Relaxed surfaces of Ba2InHg5 (Pmmn)

Miller indices refer to the conventional cell with roughly a = 5.3 Å, b = 7.5 Å, c = 12.2 Å. A slab's termination, or an adsorbate's site, needn't be the most stable one. Unless it was free, the lattice is the bulk crystal's, which may come from another functional.

A (001) slab with O added as an adsorbate (4 Ba, 10 Hg, 2 In and 1 O atoms), relaxed in RPBE with the first 10 atoms held:
17
Lattice="5.4845 0 0 0 7.6328 0 0 0 26.459" pbc="T T F"
Ba 4.113 5.725 6.842
In 4.113 1.908 6.995
Hg 1.371 0.253 7.426
Hg 1.371 3.564 7.426
Hg 4.113 0.216 9.791
Hg 4.113 3.6 9.791
Hg 1.371 1.908 10.666
Ba 1.371 5.725 10.801
Ba 4.113 1.908 13.158
Hg 4.113 5.725 13.293
Hg 1.371 4.056 14.23
Hg 1.371 7.404 14.311
Hg 4.113 4.021 16.103
Hg 4.113 7.243 16.345
Ba 1.371 1.913 17.566
In 1.371 5.866 18.452
O 1.371 3.858 18.704

A (001) slab with CO added as an adsorbate (4 Ba, 1 C, 10 Hg, 2 In and 1 O atoms), relaxed in RPBE with the first 10 atoms held:
18
Lattice="5.4845 0 0 0 7.6328 0 0 0 26.459" pbc="T T F"
Ba 4.113 5.725 6.842
In 4.113 1.908 6.995
Hg 1.371 0.253 7.426
Hg 1.371 3.564 7.426
Hg 4.113 0.216 9.791
Hg 4.113 3.6 9.791
Hg 1.371 1.908 10.666
Ba 1.371 5.725 10.801
Ba 4.113 1.908 13.158
Hg 4.113 5.725 13.293
Hg 1.365 3.994 14.083
Hg 1.366 7.457 14.077
Hg 4.01 4.079 16.401
Hg 4.01 7.4 16.417
In 1.25 5.742 16.766
Ba 1.228 1.926 17.307
C 4.301 1.928 18.982
O 3.325 1.931 19.627

A (001) slab with CO added as an adsorbate (4 Ba, 1 C, 10 Hg, 2 In and 1 O atoms), relaxed in RPBE with the first 10 atoms held:
18
Lattice="5.4845 0 0 0 7.6328 0 0 0 26.459" pbc="T T F"
Ba 4.113 5.725 6.842
In 4.113 1.908 6.995
Hg 1.371 0.253 7.426
Hg 1.371 3.564 7.426
Hg 4.113 0.216 9.791
Hg 4.113 3.6 9.791
Hg 1.371 1.908 10.666
Ba 1.371 5.725 10.801
Ba 4.113 1.908 13.158
Hg 4.113 5.725 13.293
Hg 1.37 4.029 14.163
Hg 1.37 7.423 14.186
Hg 4.112 4.08 16.403
Hg 4.11 7.399 16.487
In 1.368 5.756 16.96
Ba 1.368 1.98 17.228
C 1.429 3.572 19.793
O 1.457 4.19 20.764

A (001) slab (4 Ba, 10 Hg and 2 In atoms), relaxed in RPBE with the first 10 atoms held:
16
Lattice="5.4845 0 0 0 7.6328 0 0 0 26.459" pbc="T T F"
Ba 4.113 5.725 6.842
In 4.113 1.908 6.995
Hg 1.371 0.253 7.426
Hg 1.371 3.564 7.426
Hg 4.113 0.216 9.791
Hg 4.113 3.6 9.791
Hg 1.371 1.908 10.666
Ba 1.371 5.725 10.801
Ba 4.113 1.908 13.158
Hg 4.113 5.725 13.293
Hg 1.373 4.027 14.173
Hg 1.373 7.414 14.173
Hg 4.068 4.085 16.48
Hg 4.068 7.382 16.501
In 1.323 5.73 16.946
Ba 1.326 1.917 17.141
